Relaxed crystal structures

ZnBeSi2N4 (I-4), relaxed in r2SCAN+rVV10:
{"group": "I-4", "cell": {"a": 4.233, "c": 8.247}, "sites": [["Zn", "2a", 0, 0, 0], ["Be", "2c", 0, 0.5, 0.25], ["Si", "2b", 0, 0, 0.5], ["Si", "2d", 0, 0.5, 0.75], ["N", "8g", 0.2195, 0.231, 0.6336]]}

ZnBeSi2N4 (Pc), relaxed in r2SCAN+rVV10:
{"group": "Pn", "cell": {"a": 5.987, "b": 5.107, "c": 4.841, "beta": 90.01}, "sites": [["Zn", "2a", 0.625, 0.8338, 0], ["Be", "2a", 0.8733, 0.3398, 0.0013], ["Si", "2a", 0.1258, 0.8212, 0], ["Si", "2a", 0.3753, 0.3355, -0.0002], ["N", "2a", 0.1212, 0.7931, 0.3603], ["N", "2a", 0.3989, 0.3424, 0.3599], ["N", "2a", 0.6326, 0.8455, 0.4166], ["N", "2a", 0.8514, 0.35, 0.3664]]}

LiBeBO3 (P-1), relaxed in r2SCAN+rVV10:
{"group": "P-1", "cell": {"a": 4.606, "b": 4.663, "c": 5.793, "alpha": 68.22, "beta": 71.93, "gamma": 61.11}, "sites": [["Li", "2i", 0.2444, 0.1287, 0.1627], ["Be", "2i", 0.1413, 0.273, 0.6577], ["B", "2i", 0.429, 0.5976, 0.7324], ["O", "2i", 0.1682, 0.9015, 0.7408], ["O", "2i", 0.2434, 0.4227, 0.3376], ["O", "2i", 0.3761, 0.31, 0.7931]]}

LiBeBO3 (P21/c), relaxed in r2SCAN+rVV10:
{"group": "P2_1/c", "cell": {"a": 5.702, "b": 4.595, "c": 7.591, "beta": 102.52}, "sites": [["Li", "4e", 0.4027, 0.0601, 0.1634], ["Be", "4e", 0.1388, 0.4407, 0.281], ["B", "4e", 0.2368, 0.9184, 0.4742], ["O", "4e", 0.1201, 0.0856, 0.3256], ["O", "4e", 0.3252, 0.4571, 0.1396], ["O", "4e", 0.2534, 0.6271, 0.4522]]}
